Relaxed point defects in SnSb2Te4 (R-3m)

Each is one defect in a periodic cell, named by the atoms that it adds and removes. Nearby atoms may have rearranged, and its site needn't be the most stable one. Unless it was free, the lattice is the bulk crystal's, which may come from another functional.

One Te vacancy (Sb18Sn9Te35), relaxed in r2SCAN+rVV10:
62
Lattice="6.5052 11.2674 0 -19.5157 -11.2674 0 -2.1684 1.2519 13.9721" pbc="T T T"
Sn -10.847 -3.771 0.014
Sn -13.001 -0.006 0.002
Sn -8.663 0.012 0.014
Sn -6.501 3.753 0.01
Sn -6.581 -3.712 0.052
Te -15.167 -6.267 1.881
Te -12.996 -2.51 1.877
Te -8.667 -2.507 1.884
Te -10.83 1.242 1.877
Te -6.497 1.242 1.88
Te -2.163 1.249 1.851
Te -4.324 5.006 1.88
Te 0.004 4.954 1.929
Te 2.217 8.787 1.929
Sb 0.022 2.519 3.796
Sb 4.335 9.989 3.796
Sb -12.999 -5.002 3.862
Sb -6.572 -1.25 3.875
Sb -8.673 2.491 3.862
Sb -4.317 2.492 3.875
Sb -2.204 6.316 3.875
Sb 2.175 6.256 3.87
Sb -11.102 -1.102 3.974
Te -17.359 -7.524 5.49
Te -15.174 -3.74 5.49
Te -10.869 -3.675 5.497
Te -8.757 -0.017 5.497
Te -4.313 -0.035 5.475
Te -6.485 3.744 5.515
Te -2.126 3.753 5.475
Te -0.008 7.516 5.519
Te -13.002 -2.475 8.439
Te -10.863 1.23 8.439
Te -6.488 1.236 8.445
Te -2.096 1.21 8.431
Te -4.314 5.001 8.445
Te -15.177 -6.261 8.461
Te -8.65 -2.517 8.482
Te 0.02 5.004 8.465
Te 2.182 8.748 8.465
Sb -19.505 -8.792 10.108
Sb -13.018 -4.998 10.073
Sb -10.836 -1.256 10.117
Sb -6.48 -1.252 10.118
Sb -15.149 -1.247 10.108
Sb -8.686 2.505 10.073
Sb -4.328 2.499 10.078
Sb -2.156 6.238 10.118
Sb -17.381 -4.988 10.157
Te -17.318 -7.532 12.091
Te -15.147 -3.771 12.091
Te -10.822 -3.751 12.108
Te -12.99 -0.012 12.089
Te -8.668 -0.02 12.108
Te -4.327 -0.001 12.092
Te -6.485 3.744 12.051
Te -2.163 3.747 12.092
Te 0.015 7.503 12.113
Sn -6.492 1.273 13.944
Sn -4.349 4.986 13.944
Sn -19.503 -6.277 13.962
Sn -17.326 -2.506 13.962
